Rb2VBr2I4 (I4/mmm)

This crystal was derived from Cs2NbBr2I4 (I4/mmm; itself a constructed crystal) by replacing Cs by Rb, then replacing Nb by V.

r2SCAN: meta-GGA DFT (our DFT code), gave the structure
HSE06: hybrid DFT (our DFT code), at the r2SCAN geometry
PBEsol: plane-wave DFT (our DFT code), relaxed for itself

Computing times, on virtual CPUs of a shared AMD EPYC server
Method | k-points | One run
r2SCAN (our DFT code) | 5×5×5 | 61 s on 2 CPUs
r2SCAN (VASP) | 5×5×5 | not given
PBEsol (our DFT code) | 5×5×5 | 57 s on 1 CPU
TASK (VASP) | 5×5×5 | not given
HSE06 (our DFT code) | 5×5×5 | 46 s on 12 CPUs
PBEsol+DMFT (w2dynamics) | 6×6×6 | not given
One run is the wall time to compute the 9-atom cell from scratch, at fixed geometry with those k-points, plus any analysis of its bands, orbitals and charges, which differs between methods. DMFT's k-points and times are for primitive cells, which can have fewer atoms, and one run covers its bands and all the iterations of its loop.

Spin-orbit coupling is left out of the properties listed below, though the crystal holds I. The formation energy's elemental references include the Br2 molecule and the I2 molecule. Bulk Rb2VBr2I4 was computed with parallel spins. At its relaxed geometry under PBEsol, the lower of two antiparallel starts ends within 15 meV per magnetic atom, so the true order is left open.

{"space_group": "I4/mmm (No. 139)", "abc_angstrom": [8.327, 8.327, 9.938], "angles": [90, 90, 90], "sites": [["Br", "4e", 0, 0, 0.2405], ["V", "2a", 0, 0, 0], ["I", "8h", 0.2369, 0.2369, 0], ["Rb", "4d", 0, 0.5, 0.25]]}

V has 2 Br at 2.39 and 4 I at 2.79 Å.

At 0 K, PBEsol finds a vibration that is very soft or unstable.

Property | r2SCAN | HSE06 | PBEsol
Band gap (eV) | 0.34 | 1.21 | 0.00
Formation energy (eV/atom) | −1.350 | n/a | −1.182
Spin moment per atom (μB) | 0.11 | 0.11 | 0.11
Volume per atom (Å³) | 38.29 | n/a | 35.70
Harmonic-mean hole mass (m_e) | 0.90 | 0.85 | n/a
Highest TO phonon at Γ (cm⁻¹) | n/a | n/a | 286

In r2SCAN the valence edge is mainly I p; the conduction edge is mainly V d. The machine-learned potential SevenNet-l3i5 has no result, as it relaxes the crystal to another structure. Dynamical mean-field theory (PBEsol+DMFT in w2dynamics; U = 5.8 eV and J = 0.64 eV on V d; a static U of 3 eV on Br p and 3 eV on I p) describes the paramagnet at 600 K. Such results depend on U and J, and some true Mott insulators stay metals. The paramagnet is a metal whose quasiparticles are damped, so its mass enhancement is rough. It has a mass enhancement of 3.3 and unscreened d moments of up to 1.2 μB.